Relaxed structures: P-3m1 PtSe2(0001) on P-3m1 BaMg2P2(0001)

4 cells of PtSe2(0001) on 3 of BaMg2P2(0001), with [2-1-10] along [1-100]; the film is strained by +1.0% and +1.0% in the plane and −1.5% along its normal. The learned potential PET-MAD placed the film on the substrate, for up to three pairs of terminations. DFT then relaxed up to 6 Å on each side of the interface, with the rest of the substrate held and the rest of the film rigid, and the same atoms of each slab alone.

The interface (9 Ba, 18 Mg, 18 P, 12 Pt and 24 Se atoms), relaxed in r2SCAN+rVV10:
81
Lattice="0 7.5345 0 -6.525 -3.7672 0 0 0 50.4" pbc="T T F"
Mg -4.356 -2.51 7.053
Mg -2.181 1.257 7.053
Mg -0.006 5.025 7.053
P -2.179 -1.256 7.604
P -4.354 2.511 7.604
P -0.004 2.511 7.604
Ba -6.524 -3.764 9.785
Ba -4.349 0.003 9.785
Ba -2.174 3.77 9.785
P -4.35 -2.511 11.87
P -2.175 1.256 11.87
P 0 5.023 11.87
Mg -2.175 -1.256 12.629
Mg -4.35 2.511 12.629
Mg 0 2.511 12.629
Mg -4.35 -2.511 14.487
Mg -2.175 1.256 14.487
Mg 0 5.023 14.487
P -2.175 -1.256 15.246
P -4.35 2.511 15.246
P 0 2.511 15.246
Ba -4.35 0 17.347
Ba 0 0 17.347
Ba -2.175 3.767 17.347
P -4.35 -2.511 19.449
P -2.175 1.256 19.449
P 0 5.023 19.449
Mg -2.175 -1.256 20.208
Mg -4.35 2.511 20.208
Mg 0 2.511 20.208
Mg -4.35 -2.511 22.065
Mg -2.175 1.256 22.065
Mg 0 5.023 22.065
P -2.175 -1.256 22.824
P -4.35 2.511 22.824
P 0 2.511 22.824
Ba -4.35 0 24.935
Ba 0.001 0 24.947
Ba -2.174 3.767 24.921
P -2.174 1.272 27.044
P -4.335 5.014 27.044
P -0.013 5.014 27.043
Mg -6.514 -1.259 27.746
Mg -2.176 -1.246 27.745
Mg -4.357 2.503 27.745
Se -5.466 -1.864 30.301
Se -2.163 -0.047 30.302
Se -5.388 1.905 30.302
Se -2.164 3.764 30.296
Pt -6.519 0.005 31.611
Pt -3.243 1.881 31.611
Pt -6.514 3.765 31.596
Pt -3.256 5.641 31.611
Se -4.339 -0.003 32.884
Se -1.048 1.889 32.88
Se -4.347 3.737 32.88
Se -1.097 5.67 32.88
Se -5.429 -1.888 35.483
Se -2.167 -0.004 35.483
Se -5.429 1.879 35.483
Se -2.167 3.763 35.483
Pt -6.517 -0.003 36.766
Pt -3.255 1.881 36.766
Pt -6.517 3.764 36.766
Pt -3.255 5.648 36.766
Se -4.342 -0.003 38.047
Se -1.079 1.88 38.047
Se -4.342 3.764 38.047
Se -1.079 5.647 38.047
Se -5.426 -1.894 40.729
Se -2.163 -0.01 40.729
Se -5.426 1.874 40.729
Se -2.163 3.757 40.729
Pt -6.512 -0.009 41.996
Pt -3.25 1.874 41.996
Pt -6.512 3.758 41.996
Pt -3.25 5.641 41.996
Se -4.338 -0.01 43.281
Se -1.075 1.874 43.281
Se -4.338 3.757 43.281
Se -1.075 5.641 43.281

The strained slab of P-3m1 PtSe2(0001) alone (12 Pt and 24 Se atoms), relaxed in r2SCAN+rVV10:
36
Lattice="0 7.5345 0 -6.525 -3.7672 0 0 0 26.88" pbc="T T F"
Se -5.423 -1.886 6.924
Se -2.159 -0.002 6.924
Se -5.422 1.881 6.925
Se -2.16 3.765 6.924
Pt -6.51 -0.002 8.211
Pt -3.247 1.882 8.21
Pt -6.51 3.765 8.21
Pt -3.247 5.649 8.21
Se -4.335 -0.004 9.477
Se -1.072 1.88 9.478
Se -4.334 3.765 9.478
Se -1.073 5.648 9.477
Se -5.423 -1.881 12.158
Se -2.161 0.003 12.158
Se -5.423 1.887 12.158
Se -2.161 3.77 12.158
Pt -6.511 0.004 13.441
Pt -3.249 1.888 13.441
Pt -6.511 3.772 13.441
Pt -3.249 5.655 13.441
Se -4.336 0.004 14.721
Se -1.073 1.888 14.721
Se -4.336 3.771 14.721
Se -1.073 5.655 14.721
Se -5.42 -1.886 17.404
Se -2.157 -0.003 17.404
Se -5.42 1.881 17.404
Se -2.157 3.765 17.404
Pt -6.506 -0.002 18.671
Pt -3.244 1.882 18.671
Pt -6.506 3.765 18.671
Pt -3.244 5.649 18.671
Se -4.332 -0.003 19.956
Se -1.069 1.881 19.956
Se -4.332 3.765 19.956
Se -1.069 5.648 19.956
